Relaxed structures: GaAs0.125P0.875/Al0.1875Ga0.8125As on GaAs(001)

Each layer is strained to the substrate's lattice, and an alloy is one quasirandom cell.

A superlattice of the two layers (Al4As28Ga44P20), relaxed in r2SCAN:
96
Lattice="7.9917 0 0 0 7.9917 0 0 0 32.845" pbc="T T T"
Ga 4.046 0 0.634
Ga 7.944 7.981 0.615
Ga 4 3.996 0.673
Ga 7.988 4.007 0.653
P 1.988 4.005 1.977
P 6.004 4.004 1.981
As 1.99 7.984 1.973
P 6.005 7.984 1.982
Ga 1.95 2.043 3.31
Ga 6.041 2.001 3.281
Ga 1.994 5.951 3.347
Ga 5.998 5.991 3.316
As 4.001 2.004 4.643
P 4.001 5.986 4.644
P 7.986 5.987 4.649
P 7.985 2.006 4.65
Ga 4.001 4.039 6
Ga 7.985 4 5.97
Ga 3.995 7.947 5.989
Ga 0.001 7.989 5.96
P 1.992 4.003 7.291
P 5.999 4.004 7.289
P 1.992 7.984 7.289
P 5.999 7.984 7.287
Ga 1.999 1.997 8.598
Ga 5.993 2.004 8.587
Ga 1.992 5.995 8.609
Ga 6 5.988 8.599
P 4.003 2.003 9.907
P 7.984 2.003 9.906
P 4.004 5.989 9.91
P 7.985 5.988 9.907
Ga 4.041 0.001 11.208
Ga 3.999 3.995 11.236
Ga 7.988 4.002 11.227
Ga 7.948 7.985 11.197
P 1.991 4.002 12.546
P 6 4.001 12.548
As 1.992 7.986 12.555
P 6.002 7.986 12.554
Ga 6.039 2.003 13.85
Ga 1.952 2.047 13.885
Ga 1.997 5.945 13.918
Ga 5.996 5.987 13.883
As 4.004 2.006 15.223
P 7.983 2.008 15.225
P 4.004 5.984 15.219
P 7.984 5.982 15.22
Ga 7.981 4 16.548
Al 0 7.987 16.525
Ga 4.008 4.041 16.583
Ga 3.996 7.946 16.568
As 1.991 4.005 17.963
As 6.002 4.005 17.984
As 1.987 7.982 17.957
As 6.005 7.982 17.959
Ga 2 1.996 19.364
Ga 5.992 1.992 19.37
Ga 1.99 5.995 19.382
Ga 6.002 5.999 19.389
As 0.002 1.996 20.785
As 3.994 1.997 20.784
As 0.002 5.996 20.807
As 3.994 5.995 20.788
Al 0.001 0.005 22.2
Ga 3.995 0.001 22.203
Al 0 3.991 22.198
Ga 3.996 3.995 22.2
As 1.996 0.002 23.612
As 5.995 0.002 23.612
As 1.997 3.994 23.61
As 5.994 3.994 23.61
Ga 2.002 1.999 25.025
Ga 5.99 1.999 25.027
Ga 2.001 5.993 25.023
Ga 5.99 5.993 25.025
As 0.001 1.995 26.436
As 3.994 1.996 26.438
As 0.001 5.997 26.436
As 3.994 5.996 26.439
Ga 0.004 3.996 27.841
Ga 3.991 3.995 27.843
Al 0 0 27.851
Ga 3.995 0.001 27.854
As 5.992 3.994 29.241
As 1.997 0.002 29.266
As 5.994 0.002 29.262
As 1.999 3.995 29.263
Ga 2 1.999 30.683
Ga 5.992 2.009 30.665
Ga 2.004 5.994 30.676
Ga 5.987 5.982 30.657
As 4.005 2.009 32.087
As 7.982 2.008 32.082
As 4.005 5.984 32.085
As 7.982 5.984 32.061
